Relaxed structures from a DFT study of a Si vacancy near the interface of HfO2 on Si(001)

They can include metastable forms and reference structures, such as a clean host or a free molecule. Learned potentials proposed many of the starting structures, and made any amorphous part.

A periodic cell (H4Hf39O90Si103, charge -1, net moment 1 μB), relaxed in HSE06:
236
Lattice="10.8885 0 0 0 10.8885 0 -0.3885 -0.5417 31.6355" pbc="T T T"
O 1.271 9.316 0.187
O 1.126 4.11 0.314
Si 7.59 8.387 0.412
Si 0.127 10.472 0.4
Si 5.324 10.714 0.439
Si 2.365 3.069 0.564
Si 5.782 4.971 0.737
Si 10.822 5.176 0.655
Si 2.34 8.205 0.731
Si 7.381 3.17 0.787
Si 1.187 1.304 1.698
Si 9.278 9.482 1.711
Si 6.471 1.327 1.885
Si 9.247 4.029 1.942
Si 6.634 6.794 1.917
Si 3.876 9.505 1.896
Si 3.918 4.107 1.956
Si 1.076 6.73 1.998
Si 7.95 -0.035 3.143
Si 2.488 0.003 3.202
Si 10.66 2.59 3.161
Si 10.56 8.138 3.224
Si 5.146 2.647 3.314
Si 2.511 5.426 3.31
Si 7.981 5.46 3.317
Si 5.213 8.115 3.253
Si 1.089 9.506 4.545
Si 9.285 1.296 4.569
Si 1.105 3.998 4.566
Si 6.556 4.051 4.601
Si 6.593 9.5 4.561
Si 3.8 1.303 4.662
Si 3.836 6.796 4.654
Si 9.306 6.793 4.682
Si 10.624 -0.056 5.947
Si 7.921 2.669 5.941
Si 5.209 -0.063 5.957
Si 2.442 2.678 5.984
Si 5.184 5.395 5.979
Si 10.656 5.375 5.971
Si 7.904 8.144 5.979
Si 2.438 8.153 5.958
Si 1.077 1.315 7.317
Si 6.553 1.313 7.328
Si 3.816 4.032 7.348
Si 9.249 4.036 7.329
Si 1.119 6.745 7.335
Si 6.537 6.773 7.322
Si 3.822 9.485 7.324
Si 9.274 9.481 7.34
Si 7.906 -0.053 8.699
Si 2.456 -0.03 8.663
Si 5.172 2.656 8.708
Si 10.621 2.68 8.675
Si 2.469 5.393 8.722
Si 7.851 5.39 8.689
Si 5.162 8.1 8.689
Si 10.618 8.09 8.687
Si 9.268 1.33 10.034
Si 9.242 6.719 10.04
Si 1.114 9.474 10.005
Si 6.517 9.464 10.047
Si 3.785 1.308 10.078
Si 1.093 4.015 10.068
Si 6.467 4.058 10.097
Si 3.84 6.739 10.095
Si 5.138 -0.079 11.418
Si 10.664 -0.04 11.35
Si 7.928 2.735 11.366
Si 10.599 5.358 11.413
Si 7.839 8.042 11.388
Si 2.476 8.133 11.386
Si 2.416 2.65 11.478
Si 5.054 5.337 11.573
Si 6.492 1.409 12.63
Si 9.243 9.477 12.583
Si 1.092 6.768 12.667
Si 1.044 1.301 12.827
Si 9.333 3.954 12.829
Si 6.528 6.669 12.843
Si 3.817 9.42 12.839
Si 3.586 4 13.041
Si 7.896 0.022 13.825
Si 10.631 8.155 13.936
Si 2.493 -0.022 14.169
Si 5.203 2.677 14.158
Si 7.968 5.321 14.181
Si 5.118 7.962 14.213
Si -0.049 2.814 14.274
Si 2.332 4.755 15.122
Si 6.651 9.485 15.135
Si 9.249 1.323 15.205
Si 9.5 6.693 15.358
Si 1.11 9.406 15.389
Si 3.965 1.247 15.568
Si 6.578 3.997 15.604
Si 3.882 6.587 15.793
Si 8.168 8.295 16.405
Si 10.318 -0.281 16.48
Si 0.534 5.866 16.499
Si 5.589 -0.066 16.719
Si 7.704 2.247 16.712
Si 2.028 7.704 16.71
Si 3.074 3.08 16.796
Si 5.232 5.179 17.207
O 9.193 9.482 17.154
O 6.664 1.065 17.278
O 7.056 7.634 17.349
O 4.214 3.913 17.77
H 8.394 2.799 17.905
O 0.141 5.195 17.933
O 10.62 0.419 17.952
O 2.199 2.448 18.027
O 5.074 9.868 17.972
H 2.082 8.208 18.102
O 5.894 5.732 18.604
Hf 6.061 8.01 19.03
Hf 9.286 10.26 19.247
Hf 1.074 1.433 19.32
O 7.787 9.002 19.407
O 1.764 10.355 19.482
O 3.992 7.91 19.569
O 10.64 2.841 19.732
Hf 3.761 10.029 19.671
Hf 10.234 4.87 19.77
O 8.743 6.199 19.799
O 8.139 0.914 19.854
O 4.393 1.115 19.863
O 6.066 3.039 20.079
Hf 4.036 3.241 20.146
O 10.203 8.788 20.236
O 2.575 4.634 20.434
Hf 6.942 4.998 20.446
O 8.618 3.824 20.549
O 5.553 9.777 20.622
O 10.561 0.412 20.711
Hf 6.31 0.964 20.743
O 6.642 7.144 20.749
O 2.167 2.052 20.943
O 4.902 5.096 21.048
Hf 3.407 6.649 21.114
Hf 8.501 7.887 21.147
Hf 9.297 2.057 21.296
O 0.381 5.288 21.425
Hf 0.912 9.621 21.417
O 1.577 7.674 21.541
O 2.993 10.128 21.592
O 7.705 9.895 21.878
O 7.417 1.966 22.158
O 4.091 2.923 22.2
Hf 1.714 3.831 22.195
O 4.495 7.701 22.306
O 9.189 6.361 22.404
O -0.16 2.838 22.511
O 6.975 4.937 22.497
O 5.317 0.535 22.615
Hf 3.275 0.913 22.688
Hf 5.786 9.133 22.722
O 10.218 8.735 22.772
O 3.082 5.46 22.898
Hf 0.21 6.767 22.935
O 1.103 -0.25 23.239
Hf 5.072 4.547 23.191
O 7.484 7.983 23.254
O 9.289 0.782 23.408
O 2.087 2.278 23.6
Hf 8.686 9.772 23.697
Hf 0.268 1.499 24.044
O 0.902 5.062 24.004
Hf 7.893 6.032 24.002
Hf 6.853 1.511 24.058
O 1.676 7.743 24.31
O 3.364 -0.226 24.441
O 6.016 3.248 24.377
O 6.73 10.381 24.389
O 5.786 6.004 24.498
O 5.037 8.606 24.735
O 9.985 6.667 24.811
Hf 2.654 6.008 24.907
O 3.71 4.261 25.055
O 8.592 4.428 25.213
Hf 1.712 9.602 25.213
O 0.306 2.874 25.51
O 5.182 1.348 25.587
Hf 10.562 4.813 25.735
O 8.895 9.614 25.693
O 0.796 0.428 25.759
O 8.024 1.517 25.767
O 7.705 7.043 25.845
Hf 4.837 10.287 25.858
Hf 5.728 7.265 26.078
Hf 4.425 3.01 26.365
O 1.461 5.666 26.512
O 3.702 6.843 26.454
Hf 9.472 7.779 26.543
O 0.395 8.743 26.69
O 3.105 9.516 26.74
Hf 7.85 3.286 26.848
O 5.981 4.162 26.907
O 6.27 9.197 27.036
Hf 8.064 -0.14 27.305
Hf 0.535 1.832 27.328
O 2.569 2.694 27.328
O 9.833 3.391 27.336
O 9.958 5.996 27.49
O 9.881 0.497 27.838
O 4.559 0.311 27.929
O 7.167 1.691 28.037
Hf 2.39 6.659 28.086
O 6.15 6.72 28.105
O 8.967 8.902 28.196
O 1.484 0.222 28.533
O 3.728 5.272 28.643
O 7.872 4.322 28.729
Hf -0.022 9.727 28.677
O 4.78 2.934 28.797
Hf 3.165 9.935 28.759
Hf 5.896 4.872 28.89
Hf 10.152 4.628 29
O 1.686 8.458 28.957
O 0.588 2.98 29.06
O 6.981 -0.469 29.183
Hf 2.562 3.61 29.151
O 1.264 5.36 29.164
O 4.4 8.435 29.217
Hf 6.375 8.468 29.164
Hf 5.693 1.148 29.273
O 7.453 7.367 30.523
O 10.239 10.243 30.505
O 4.447 -0.029 30.64
O 2.754 2.459 30.775
O 5.366 4.843 30.807
H 7.205 2.279 30.942
O 9.792 5.105 30.891
H 2.606 6.98 31.217
O 6.053 9.024 31.618

A periodic cell (H8Hf78O180Si207, charge +2), relaxed in HSE06:
473
Lattice="10.8885 10.8885 0 -10.8885 10.8885 0 -0.3885 -0.5417 31.6355" pbc="T T T"
O 1.297 9.324 0.174
O 1.295 20.214 0.189
O 1.164 4.116 0.297
O 1.165 15.012 0.31
Si -3.272 8.378 0.4
Si 7.621 8.379 0.397
Si 0.149 10.474 0.401
Si -5.55 10.701 0.434
Si 5.352 10.709 0.431
Si 0.15 21.367 0.419
Si 2.39 3.061 0.549
Si 2.389 13.953 0.564
Si -0.033 5.173 0.655
Si 2.367 8.206 0.7
Si 5.811 15.848 0.749
Si -5.083 15.852 0.729
Si -0.036 16.064 0.673
Si 2.362 19.093 0.715
Si -3.476 14.06 0.758
Si 7.415 14.057 0.776
Si 1.223 1.302 1.691
Si -1.582 9.476 1.694
Si 9.307 9.472 1.7
Si 1.218 12.186 1.686
Si -1.604 4.019 1.931
Si 3.951 4.091 1.934
Si -4.216 6.787 1.909
Si 6.672 6.784 1.896
Si -6.985 9.49 1.888
Si 3.907 9.492 1.873
Si -4.383 12.211 1.853
Si 6.508 12.208 1.866
Si -1.611 14.901 1.931
Si 1.118 6.729 1.977
Si 3.948 14.98 1.951
Si 1.116 17.616 1.995
Si -0.185 2.587 3.149
Si 7.987 10.847 3.125
Si -2.904 10.852 3.119
Si -0.19 13.471 3.149
Si -5.636 8.108 3.242
Si -0.29 8.136 3.201
Si 5.252 8.106 3.226
Si -8.363 10.888 3.19
Si 2.527 10.884 3.18
Si -0.294 19.025 3.211
Si 2.561 5.422 3.28
Si -2.864 5.455 3.302
Si -5.702 13.53 3.289
Si 5.187 13.526 3.299
Si -2.87 16.341 3.297
Si 2.555 16.309 3.301
Si 1.165 3.995 4.531
Si -4.252 9.498 4.534
Si 1.129 9.502 4.515
Si 6.635 9.487 4.528
Si -1.563 12.174 4.545
Si 9.33 12.171 4.541
Si 1.15 14.878 4.545
Si 1.127 20.391 4.522
Si 3.885 6.787 4.624
Si -7.042 12.188 4.636
Si 3.841 12.179 4.637
Si -4.291 14.933 4.573
Si 6.6 14.931 4.575
Si 3.883 17.675 4.64
Si -1.534 6.789 4.658
Si -1.543 17.672 4.658
Si -0.159 5.375 5.925
Si -2.934 8.146 5.95
Si 2.485 8.143 5.918
Si -5.63 10.827 5.926
Si -0.22 10.825 5.921
Si 5.255 10.808 5.918
Si 10.665 10.824 5.926
Si 7.971 13.548 5.903
Si -2.922 13.555 5.907
Si -0.185 16.259 5.94
Si 2.479 19.037 5.929
Si 2.491 2.674 5.958
Si 5.234 5.39 5.952
Si 7.943 8.135 5.951
Si 2.482 13.549 5.961
Si 5.239 16.273 5.958
Si 1.127 1.304 7.284
Si -1.555 4.025 7.254
Si 3.866 4.032 7.313
Si 1.173 6.747 7.3
Si -4.289 6.767 7.287
Si 6.589 6.762 7.298
Si -7.016 9.482 7.274
Si -1.567 9.482 7.312
Si 3.875 9.464 7.276
Si 9.315 9.468 7.306
Si -4.283 12.201 7.289
Si 1.123 12.184 7.296
Si 6.605 12.182 7.274
Si -1.584 14.917 7.285
Si 3.86 14.909 7.308
Si 1.163 17.629 7.3
Si -0.218 2.673 8.634
Si -2.903 5.397 8.604
Si -5.674 8.105 8.634
Si -8.381 10.844 8.623
Si 2.512 10.819 8.622
Si 5.228 13.519 8.642
Si -0.225 13.563 8.64
Si -2.961 16.274 8.65
Si 2.521 5.394 8.686
Si -0.204 8.105 8.653
Si 5.205 8.089 8.655
Si -2.933 10.842 8.666
Si 7.94 10.814 8.661
Si -5.655 13.552 8.662
Si 2.512 16.273 8.679
Si -0.232 18.97 8.656
Si -4.287 4.048 9.932
Si -1.57 1.308 9.979
Si 1.132 4.016 10.016
Si -6.997 6.742 10.017
Si -1.562 6.734 10.003
Si -9.711 9.446 9.963
Si 6.558 9.444 10.018
Si -4.324 9.463 9.993
Si 1.185 9.454 9.998
Si -7.042 12.192 10.005
Si -1.574 12.223 10.006
Si 3.848 12.158 10.006
Si -4.339 14.946 10.04
Si 1.134 14.899 10.023
Si -1.588 17.597 10.022
Si 3.884 6.736 10.062
Si -0.217 -0.092 11.293
Si -2.954 2.676 11.287
Si -5.624 5.358 11.344
Si -2.971 8.07 11.328
Si -0.159 10.865 11.306
Si -2.929 13.608 11.349
Si 2.492 2.666 11.385
Si -0.179 5.407 11.387
Si 7.87 8.015 11.359
Si -8.373 8.101 11.355
Si 2.521 8.095 11.401
Si -5.703 10.815 11.353
Si 5.174 10.78 11.386
Si 2.506 13.53 11.37
Si -0.221 16.251 11.401
Si 5.145 5.338 11.487
Si -1.57 9.495 12.536
Si 9.292 9.416 12.571
Si -4.38 12.285 12.605
Si 6.524 12.265 12.611
Si 1.194 1.222 12.713
Si -1.624 4.08 12.688
Si -4.296 6.697 12.745
Si 3.898 14.889 12.687
Si 1.19 17.609 12.711
Si 1.204 6.726 12.79
Si 6.554 6.663 12.835
Si -7.035 9.437 12.752
Si 3.861 9.403 12.829
Si 1.167 12.181 12.768
Si -1.577 14.906 12.8
Si 3.68 4.029 12.898
Si -0.466 2.42 13.793
Si 7.887 10.825 13.77
Si -2.929 10.917 13.764
Si -0.234 8.175 13.914
Si -0.272 18.963 13.949
Si -5.68 8.04 14.095
Si -5.722 13.538 14.093
Si -0.15 13.58 14.148
Si 5.236 13.57 14.098
Si 2.614 16.265 14.067
Si -2.934 5.361 14.166
Si 5.157 7.959 14.223
Si -8.394 10.769 14.166
Si 2.531 10.84 14.165
Si -2.964 16.19 14.23
Si 2.294 5.346 14.436
Si -4.128 9.47 15.077
Si 6.618 9.514 15.19
Si -1.384 6.709 15.32
Si 9.145 12.122 15.281
Si -1.646 12.15 15.263
Si 1.139 9.39 15.395
Si -1.495 17.601 15.429
Si 1.063 20.245 15.383
Si -6.907 12.049 15.474
Si 3.933 12.192 15.526
Si 1.28 14.953 15.491
Si -4.331 4.026 15.552
Si -6.987 6.697 15.584
Si -4.363 14.764 15.575
Si 3.899 6.541 15.777
Si -2.682 8.29 16.422
Si 0.491 5.848 16.466
Si 8.071 8.301 16.496
Si 10.3 10.55 16.524
Si -0.517 10.581 16.529
Si -5.3 10.737 16.605
Si 1.961 18.466 16.601
Si 2.037 7.645 16.688
Si 5.524 10.902 16.72
Si -3.231 13.064 16.735
Si 7.642 13.201 16.732
Si 0.308 16.725 16.688
Si 2.905 13.859 16.861
Si 5.127 16.101 17.071
O -1.64 9.449 17.181
O 9.167 9.451 17.198
O -4.257 11.856 17.249
Si -5.777 15.737 17.226
O 6.604 12.027 17.282
O -3.807 7.661 17.363
Si -7.695 13.113 17.391
O 6.953 7.648 17.455
O 4.026 14.914 17.531
O 1.618 2.471 17.568
O -5.942 9.764 17.772
O -6.845 14.512 17.803
O -0.334 0.435 17.947
H -2.496 2.827 17.899
O 0.08 5.213 17.893
H -2.581 13.629 17.94
O 4.996 9.969 17.976
O -0.247 11.321 17.981
H 2.152 18.911 17.999
H 2.048 8.078 18.105
O -0.012 16.307 18.214
O 2.358 13.223 18.256
O -5.155 5.782 18.476
O -5.009 16.196 18.576
O -7.494 12.094 18.718
Hf -4.899 8.091 18.976
Hf 6.011 8.24 19.112
Hf 1.112 1.431 19.258
Hf -1.575 10.244 19.274
Hf 9.307 10.305 19.302
O -3.16 9.085 19.417
Hf -7.332 9.977 19.444
O -9.346 10.206 19.428
O -7.008 7.932 19.514
O 7.779 9.084 19.455
O 1.695 10.34 19.549
Hf 1.021 12.333 19.46
O 3.959 7.969 19.584
Hf 3.687 10.096 19.729
O -0.192 2.879 19.762
Hf -0.682 4.886 19.762
O -2.202 6.222 19.819
O -0.283 13.775 19.81
O -2.656 11.806 19.914
O 8.127 11.832 19.853
O -2.215 17.14 19.906
O 4.359 12.024 19.956
O -5.206 13.234 20.036
O 6.003 13.96 20.043
Hf -0.73 15.792 19.972
Hf 3.964 14.128 20.214
O -0.751 8.785 20.324
O -5.505 9.957 20.322
Hf -6.924 14.172 20.309
O -0.752 19.7 20.341
Hf -4.016 5.015 20.398
O -2.312 3.834 20.459
O 2.548 4.765 20.484
O 2.51 15.524 20.488
Hf -3.944 16.038 20.453
O 5.541 9.816 20.604
O -2.41 14.703 20.568
O -0.325 0.474 20.711
O -4.344 7.177 20.659
O 6.572 7.189 20.715
O -0.331 11.31 20.786
Hf 6.302 11.881 20.772
O 2.222 2.167 20.881
Hf -4.438 11.618 20.856
O 2.124 12.934 21.05
O 4.853 16.015 21.03
O 4.933 5.014 21.055
Hf 3.366 6.697 21.145
Hf -2.494 7.872 21.142
Hf 3.354 17.557 21.122
Hf -2.442 18.849 21.23
Hf -1.591 2.108 21.275
O 0.307 5.324 21.437
Hf -10.004 9.656 21.428
O -7.933 10.325 21.402
Hf -1.615 12.956 21.389
Hf 0.893 9.644 21.501
O 1.569 7.696 21.566
O 2.995 10.132 21.646
O 0.381 16.236 21.552
O 1.571 18.622 21.588
O -3.358 9.937 21.917
O 7.65 9.947 21.927
O 7.417 12.901 22.147
Hf 1.648 3.904 22.244
O -3.484 12.834 22.246
O 4.06 13.853 22.239
O 4.51 7.719 22.32
O -6.458 7.805 22.262
O -6.813 13.816 22.311
Hf 1.703 14.767 22.302
O -3.93 5.019 22.434
O -1.731 6.433 22.42
O -0.21 2.888 22.535
O -3.931 15.898 22.519
O -1.708 17.322 22.451
O -5.639 11.34 22.628
O 5.308 11.457 22.636
O -0.186 13.781 22.572
Hf 5.736 9.191 22.799
Hf -7.681 11.774 22.786
Hf 3.249 11.829 22.751
O 3.091 5.505 22.918
O -0.667 8.803 22.854
Hf -5.198 9.142 22.91
O 3.091 16.408 22.933
O -0.668 19.698 22.868
Hf 0.175 6.813 22.964
Hf 0.207 17.725 23.023
O -9.721 10.725 23.207
Hf -5.82 15.472 23.248
Hf 5.079 15.478 23.203
O -3.451 8.012 23.25
O 7.447 8.024 23.268
O 1.146 10.702 23.267
O -1.557 11.644 23.372
O 9.265 11.69 23.428
O 2.03 2.326 23.589
Hf -2.242 9.794 23.726
O 2.076 13.206 23.673
Hf 8.654 9.809 23.761
O 0.895 5.1 24
Hf -3.006 6.045 24.019
Hf 0.231 1.529 24.063
Hf -4.115 12.43 24.136
Hf 0.258 12.415 24.099
Hf 6.866 12.448 24.065
O 0.916 15.986 24.069
Hf -3.005 16.954 24.051
O 1.667 7.788 24.32
O 6.095 14.205 24.32
O 6.701 10.429 24.449
O 1.683 18.657 24.362
O -5.101 6.045 24.497
O 5.779 6.047 24.538
O -4.2 10.409 24.49
O -7.518 10.608 24.465
O 3.375 10.705 24.481
O -4.878 14.193 24.451
O -0.91 6.689 24.821
O -5.872 8.601 24.798
O 5.015 8.656 24.765
Hf 2.651 6.061 24.93
O -0.905 17.59 24.862
Hf 2.666 16.912 24.971
O 3.696 4.307 25.084
O 3.737 15.173 25.089
O -2.296 4.46 25.214
O -2.296 15.363 25.247
Hf -9.197 9.603 25.296
Hf 1.719 9.631 25.261
O 0.306 2.903 25.52
O -5.791 12.264 25.595
O 5.175 12.326 25.595
O 0.292 13.793 25.554
O -1.992 9.646 25.696
O 8.889 9.652 25.738
Hf -0.329 4.837 25.754
O -3.18 7.077 25.843
O -10.115 11.336 25.756
O 0.788 11.342 25.793
O -2.872 12.45 25.753
O 8.027 12.444 25.777
Hf -0.323 15.738 25.791
Hf -6.068 10.307 25.948
Hf 4.85 10.36 25.897
O -3.195 17.99 25.863
Hf -5.147 7.255 26.143
Hf 5.714 7.318 26.117
Hf -6.475 13.954 26.405
O 1.45 5.709 26.519
O -7.176 6.866 26.503
O 3.689 6.891 26.473
Hf 4.397 13.931 26.454
Hf -1.408 7.803 26.562
O 1.467 16.594 26.57
Hf -1.436 18.697 26.6
O 0.399 8.762 26.706
O 0.38 19.656 26.733
O -7.808 9.539 26.793
O 3.113 9.559 26.768
Hf -3.045 3.318 26.858
O -4.907 4.212 26.909
Hf -3.04 14.213 26.872
O -4.902 15.096 26.929
O -4.638 9.191 27.071
O 6.264 9.243 27.062
Hf 0.53 1.861 27.347
O 2.557 2.728 27.343
O -1.057 3.425 27.338
Hf -2.82 10.762 27.331
Hf 8.059 10.789 27.34
Hf 0.525 12.754 27.374
O 2.543 13.626 27.374
O -1.062 14.316 27.372
O -0.941 6.023 27.498
O -0.945 16.918 27.529
O -1.012 0.535 27.865
O 4.553 11.253 27.943
O -1.019 11.418 27.86
O -6.332 11.202 27.961
O -3.737 12.59 28.025
O 7.156 12.616 28.047
O -4.723 6.739 28.14
Hf 2.385 6.689 28.11
O 6.149 6.761 28.122
O -1.918 8.938 28.196
O 8.952 8.942 28.236
Hf 2.412 17.594 28.153
O -9.408 11.144 28.543
O 3.724 5.29 28.638
O 1.479 11.143 28.554
O -3.011 4.341 28.743
Hf -0.015 9.755 28.696
O 3.732 16.186 28.686
Hf -0.031 20.655 28.714
Hf -7.736 9.968 28.84
Hf 3.172 9.969 28.791
O -6.108 13.84 28.786
O 4.782 13.858 28.787
O -3.024 15.233 28.755
Hf -4.982 4.889 28.915
Hf -4.992 15.802 28.903
Hf -0.745 4.652 29.015
O -9.219 8.505 29.006
O 1.688 8.493 28.973
Hf -0.745 15.551 29.042
O 0.578 3.006 29.073
O 0.572 13.903 29.103
Hf 2.552 3.637 29.167
O 1.257 5.387 29.172
O -6.531 8.411 29.209
Hf -4.543 8.49 29.207
O 4.399 8.462 29.227
Hf 6.379 8.505 29.196
O -3.913 10.439 29.196
O 6.976 10.464 29.207
Hf 2.54 14.542 29.196
O 1.26 16.291 29.206
Hf -5.19 12.068 29.29
Hf 5.694 12.075 29.3
O -3.417 7.365 30.508
O 7.476 7.362 30.507
O -0.648 10.259 30.516
O 10.244 10.278 30.536
O -6.453 10.836 30.634
O 4.456 10.868 30.644
O -5.506 4.842 30.823
O -8.113 13.331 30.758
O 2.781 13.344 30.776
O -5.54 15.743 30.808
O -1.088 5.115 30.907
H -3.653 13.177 30.91
H 7.229 13.185 30.926
O -1.095 16.014 30.931
H 2.628 6.988 31.18
H 2.624 17.877 31.194
O -4.828 9.007 31.585
O 6.081 9.02 31.59
